Relaxed surfaces of GaTi3N2 (P63/mmc)

Miller indices refer to the conventional cell with roughly a = 3.0 Å, c = 18.1 Å. A slab's termination, or an adsorbate's site, needn't be the most stable one. Unless it was free, the lattice is the bulk crystal's, which may come from another functional.

A (10-12) slab (10 Ga, 20 N and 30 Ti atoms), relaxed in r2SCAN:
60
Lattice="2.999 0 0 0 18.8327 0 0 0 29.3205" pbc="T T F"
Ti 1.499 6.089 7.61
Ga 1.499 3.431 8.446
N 0 7.054 8.451
Ti 0 1.184 8.819
N 1.499 18.711 9.131
Ti 1.499 7.803 9.734
Ti 0 5.368 9.825
Ti 0 17.409 9.807
N 1.499 15.923 10.142
Ti 0 14.714 10.701
N 0 8.863 10.777
Ga 0 2.896 10.946
Ga 1.499 12.356 10.935
N 1.499 6.246 11.015
Ti 1.499 0.603 11.183
N 0 18.093 11.706
Ti 1.499 9.707 11.811
Ti 0 7.198 12.194
Ti 1.499 16.693 12.227
Ti 1.499 4.725 12.366
N 0 15.26 12.649
Ti 1.499 13.935 13.199
N 1.499 8.224 13.28
Ga 0 11.605 13.295
Ga 1.499 2.193 13.454
N 0 5.557 13.524
Ti 0 18.74 13.66
N 1.499 17.407 14.19
Ti 0 9.082 14.427
Ti 1.499 6.551 14.66
Ti 0 15.967 14.66
Ti 0 4.02 14.894
N 1.499 14.528 15.13
Ti 0 13.195 15.661
N 0 7.545 15.796
Ga 1.499 10.909 15.867
Ga 0 1.497 16.025
N 1.499 4.878 16.04
Ti 1.499 17.999 16.121
N 0 16.675 16.671
Ti 1.499 8.376 16.954
Ti 0 5.904 17.127
Ti 1.499 15.242 17.094
Ti 1.499 3.395 17.509
N 0 13.841 17.615
Ti 1.499 12.499 18.137
N 1.499 6.855 18.306
Ga 1.499 0.746 18.385
Ga 0 10.205 18.374
N 0 4.239 18.543
Ti 0 17.22 18.619
N 1.499 16.012 19.179
Ti 0 7.734 19.496
Ti 0 14.525 19.513
Ti 1.499 5.299 19.587
N 1.499 13.224 20.189
Ti 0 11.918 20.502
N 0 6.048 20.869
Ga 1.499 9.671 20.874
Ti 1.499 7.013 21.71
